Relaxed structures: Fm-3m RbBr(100) on R-3c AlF3(01-12)

1 cell of RbBr(100) on 1 of AlF3(01-12), with [01-1] along [2-1-10]; the film is strained by +3.1% and −1.1% in the plane and +0.1% along its normal. The learned potential PET-MAD placed the film on the substrate, for up to three pairs of terminations. DFT then relaxed up to 6 Å on each side of the interface, with the rest of the substrate held and the rest of the film rigid, and the same atoms of each slab alone.

The interface (12 Al, 6 Br, 36 F and 6 Rb atoms), relaxed in r2SCAN+rVV10:
60
Lattice="4.7951 0 0 0 4.9969 0 0 0 53.76" pbc="T T F"
F 4.311 1.122 6.78
F 1.106 4.502 8.106
F 1.519 2.048 8.161
Al 0.034 0.986 8.362
Al 2.393 3.463 8.711
F 3.426 4.879 8.824
F 3.85 2.482 8.872
F 0.468 0.884 10.215
F 1.852 3.39 10.355
F 3.352 1.811 11.656
F 3.835 4.304 11.653
Al 0.007 0.793 11.975
Al 2.402 3.288 12.055
F 0.957 2.273 12.372
F 1.441 4.771 12.372
F 4.311 0.692 13.752
F 2.882 3.191 13.752
F 1.441 1.61 15.131
F 0.957 4.108 15.131
Al 0 0.593 15.48
Al 2.398 3.092 15.48
F 3.839 2.075 15.829
F 3.354 4.573 15.829
F 0.484 0.494 17.209
F 1.913 2.993 17.209
F 3.354 1.412 18.588
F 3.839 3.911 18.588
Al 0 0.395 18.937
Al 2.398 2.894 18.937
F 0.957 1.877 19.287
F 1.441 4.376 19.287
F 4.311 0.297 20.666
F 2.882 2.795 20.666
F 1.446 1.209 22.036
F 0.957 3.705 22.042
Al 0.004 0.194 22.394
Al 2.398 2.691 22.399
F 3.844 1.677 22.753
F 3.354 4.175 22.751
F 0.524 0.101 24.117
F 1.892 2.587 24.133
F 3.344 0.968 25.443
F 3.817 3.545 25.439
Al 4.778 4.984 25.828
Al 2.412 2.475 25.855
F 0.93 1.438 26.247
F 1.361 3.935 26.255
F 2.982 2.38 27.445
Br 4.058 4.886 28.559
Rb 1.174 2.392 29.166
Rb 4.081 4.904 32.298
Br 1.703 2.407 32.458
Rb 1.738 2.409 35.801
Br 4.135 4.907 35.801
Br 1.738 2.409 39.231
Rb 4.135 4.907 39.231
Rb 1.749 2.418 42.67
Br 4.129 4.907 42.663
Br 1.736 2.408 46.083
Rb 4.135 4.908 46.083

The strained slab of Fm-3m RbBr(100) alone (6 Br and 6 Rb atoms), relaxed in r2SCAN+rVV10:
12
Lattice="4.7951 0 0 0 4.9969 0 0 0 30.24" pbc="T T F"
Rb 1.813 2.45 6.561
Br 4.211 4.945 6.555
Br 1.816 2.455 9.971
Rb 4.221 4.945 9.958
Rb 1.797 2.425 13.403
Br 4.195 4.923 13.403
Br 1.797 2.425 16.833
Rb 4.195 4.923 16.833
Rb 1.809 2.434 20.272
Br 4.189 4.923 20.265
Br 1.796 2.424 23.685
Rb 4.195 4.924 23.685
